Relaxed structures: Im-3m Li(111) on Fm-3m HoTe(100)

7 cells of Li(111) on 8 of HoTe(100), with [1-21] along [011]; the film is strained by +1.2% and +0.1% in the plane and −0.2% along its normal. The learned potential PET-MAD placed the film on the substrate, for up to three pairs of terminations. DFT then relaxed up to 6 Å on each side of the interface, with the rest of the substrate held and the rest of the film rigid, and the same atoms of each slab alone.

The interface (Ho32Li84Te32), relaxed in r2SCAN+rVV10:
148
Lattice="-8.6106 0 0 -4.3053 -17.2212 0 0 0 35.84" pbc="T T F"
Te -8.602 -12.949 6.715
Te -4.297 -12.949 6.715
Te -8.602 -8.644 6.715
Te -4.296 -8.644 6.715
Te -8.602 -4.338 6.715
Te -4.296 -4.338 6.715
Te -8.602 -0.033 6.715
Te -4.296 -0.033 6.715
Ho -10.755 -15.101 7.405
Ho -6.449 -15.101 7.405
Ho -10.755 -10.796 7.405
Ho -6.449 -10.796 7.405
Ho -6.449 -6.491 7.405
Ho -2.144 -6.491 7.405
Ho -6.449 -2.185 7.405
Ho -2.144 -2.185 7.405
Ho -8.602 -12.953 9.822
Ho -4.297 -12.953 9.822
Ho -8.602 -8.648 9.822
Ho -4.297 -8.648 9.822
Ho -8.602 -4.343 9.822
Ho -4.297 -4.343 9.822
Ho -8.602 -0.037 9.822
Ho -4.297 -0.037 9.822
Te -10.754 -15.103 10.364
Te -6.449 -15.103 10.364
Te -10.754 -10.797 10.364
Te -6.449 -10.797 10.364
Te -6.449 -6.492 10.364
Te -2.144 -6.492 10.364
Te -6.449 -2.187 10.364
Te -2.144 -2.187 10.364
Te -8.597 -12.936 13.008
Te -4.299 -12.932 13.018
Te -8.597 -8.651 13.009
Te -4.3 -8.655 13.017
Te -8.604 -4.347 12.97
Te -4.296 -4.346 12.974
Te -8.6 -0.02 12.975
Te -4.299 -0.018 12.97
Ho -10.756 -15.085 13.63
Ho -2.145 -6.502 13.626
Ho -6.45 -2.191 13.62
Ho -2.145 -2.172 13.617
Ho -6.445 -15.086 13.693
Ho -10.75 -10.794 13.71
Ho -6.447 -10.793 13.723
Ho -6.447 -6.499 13.694
Ho -8.571 -4.324 15.945
Ho -4.269 -0.036 15.946
Ho -8.575 -12.955 16.01
Ho -4.32 -12.955 16.025
Ho -8.575 -8.625 16.01
Ho -4.321 -8.626 16.024
Ho -4.335 -4.345 15.951
Ho -0.029 -0.014 15.953
Te -10.752 -15.136 16.702
Te -2.14 -6.442 16.697
Te -6.453 -2.159 16.705
Te -2.148 -2.199 16.702
Te -6.45 -15.128 16.839
Te -10.742 -10.789 16.809
Te -6.425 -10.789 16.84
Te -6.449 -6.452 16.839
Li -10.836 -13.236 18.615
Li -2.231 -8.326 18.618
Li -2.187 -4.328 18.598
Li -4.298 -2.248 18.597
Li -8.608 -2.11 18.596
Li -6.493 -0.032 18.597
Li -8.667 -15.286 18.735
Li -8.44 -10.788 18.66
Li -8.666 -6.292 18.735
Li -6.467 -4.155 18.852
Li -2.16 -0.197 18.858
Li -6.457 -13.183 18.955
Li -6.451 -8.399 18.951
Li -4.928 -10.792 19.339
Li -4.374 -15.358 19.355
Li -4.377 -6.211 19.352
Li -10.879 -10.778 19.68
Li -8.909 -13.045 20.627
Li -8.905 -8.532 20.628
Li -9.005 -3.823 20.691
Li -4.706 -0.54 20.691
Li -3.598 -3.685 21.115
Li -7.911 -0.671 21.11
Li -3.537 -13.028 21.176
Li -3.538 -8.53 21.179
Li -7.182 -15.646 21.303
Li -7.292 -10.799 21.322
Li -7.162 -5.939 21.297
Li -10.403 -15.453 21.795
Li -1.786 -6.125 21.799
Li -6.292 -3.062 21.906
Li -1.985 -1.291 21.911
Li -6.15 -13.22 22.111
Li -6.157 -8.375 22.111
Li -10.22 -10.785 22.254
Li -4.646 -15.731 23.013
Li -4.586 -10.793 23.022
Li -4.638 -5.85 23.017
Li -8.95 -13.282 23.355
Li -8.954 -8.304 23.358
Li -9.001 -3.482 23.364
Li -4.69 -0.885 23.365
Li -7.532 -15.717 24.162
Li -11.837 -13.257 24.162
Li -7.532 -10.796 24.162
Li -3.227 -8.336 24.162
Li -7.532 -5.876 24.162
Li -3.227 -3.416 24.162
Li -7.532 -0.956 24.162
Li -10.39 -15.718 25.032
Li -6.085 -13.258 25.032
Li -10.39 -10.797 25.032
Li -6.085 -8.337 25.032
Li -1.779 -5.877 25.032
Li -6.085 -3.417 25.032
Li -1.779 -0.957 25.032
Li -4.643 -15.717 26.16
Li -8.948 -13.257 26.16
Li -4.643 -10.796 26.16
Li -8.948 -8.336 26.16
Li -4.643 -5.876 26.16
Li -8.948 -3.416 26.16
Li -4.643 -0.956 26.16
Li -7.511 -15.719 27.192
Li -11.816 -13.259 27.192
Li -7.511 -10.799 27.192
Li -3.206 -8.339 27.192
Li -7.511 -5.879 27.192
Li -3.206 -3.419 27.192
Li -7.511 -0.958 27.192
Li -10.368 -15.714 27.845
Li -6.063 -13.254 27.845
Li -10.368 -10.793 27.845
Li -6.063 -8.333 27.845
Li -1.758 -5.873 27.845
Li -6.063 -3.413 27.845
Li -1.758 -0.953 27.845
Li -4.616 -15.715 29.168
Li -8.921 -13.255 29.168
Li -4.616 -10.795 29.168
Li -8.921 -8.335 29.168
Li -4.616 -5.875 29.168
Li -8.921 -3.414 29.168
Li -4.616 -0.954 29.168

The strained slab of Im-3m Li(111) alone (Li84), relaxed in r2SCAN+rVV10:
84
Lattice="-8.6106 0 0 -4.3053 -17.2212 0 0 0 25.6" pbc="T T F"
Li -7.547 -15.691 7.268
Li -11.858 -13.23 7.275
Li -7.586 -10.787 7.274
Li -3.229 -8.322 7.27
Li -7.617 -5.844 7.278
Li -3.229 -3.393 7.279
Li -7.596 -0.92 7.275
Li -10.411 -15.698 8.542
Li -6.115 -8.31 8.518
Li -6.12 -3.391 8.527
Li -6.105 -13.237 8.551
Li -10.427 -10.782 8.573
Li -1.841 -5.862 8.583
Li -1.824 -0.921 8.568
Li -4.659 -15.694 9.213
Li -8.966 -13.24 9.212
Li -4.679 -10.771 9.211
Li -8.974 -8.319 9.209
Li -4.694 -5.856 9.217
Li -8.983 -3.392 9.209
Li -4.676 -0.94 9.215
Li -7.527 -15.703 10.296
Li -11.835 -13.236 10.3
Li -7.534 -10.776 10.296
Li -3.229 -8.319 10.296
Li -7.547 -5.859 10.299
Li -3.239 -3.399 10.304
Li -7.535 -0.935 10.299
Li -10.383 -15.703 11.366
Li -6.089 -13.242 11.371
Li -10.386 -10.78 11.381
Li -6.089 -8.316 11.354
Li -1.788 -5.854 11.386
Li -6.091 -3.404 11.356
Li -1.779 -0.946 11.38
Li -4.635 -15.709 12.253
Li -8.945 -13.242 12.256
Li -4.641 -10.783 12.253
Li -8.943 -8.313 12.254
Li -4.64 -5.863 12.255
Li -8.942 -3.404 12.26
Li -4.642 -0.946 12.258
Li -7.496 -15.706 13.327
Li -11.801 -13.245 13.327
Li -7.496 -10.785 13.327
Li -3.191 -8.325 13.327
Li -7.496 -5.865 13.327
Li -3.191 -3.405 13.327
Li -7.496 -0.945 13.327
Li -10.354 -15.707 14.196
Li -6.049 -13.246 14.196
Li -10.354 -10.786 14.196
Li -6.048 -8.326 14.196
Li -1.743 -5.866 14.196
Li -6.049 -3.406 14.196
Li -1.743 -0.946 14.196
Li -4.607 -15.706 15.324
Li -8.912 -13.245 15.324
Li -4.607 -10.785 15.324
Li -8.912 -8.325 15.324
Li -4.607 -5.865 15.324
Li -8.912 -3.405 15.324
Li -4.607 -0.945 15.324
Li -7.475 -15.708 16.356
Li -11.78 -13.248 16.356
Li -7.475 -10.788 16.356
Li -3.17 -8.328 16.356
Li -7.475 -5.868 16.356
Li -3.169 -3.408 16.356
Li -7.475 -0.947 16.356
Li -10.332 -15.703 17.009
Li -6.027 -13.242 17.009
Li -10.332 -10.782 17.009
Li -6.027 -8.322 17.009
Li -1.722 -5.862 17.009
Li -6.027 -3.402 17.009
Li -1.722 -0.942 17.009
Li -4.58 -15.704 18.332
Li -8.885 -13.244 18.332
Li -4.58 -10.784 18.332
Li -8.885 -8.324 18.332
Li -4.58 -5.863 18.332
Li -8.885 -3.403 18.332
Li -4.58 -0.943 18.332
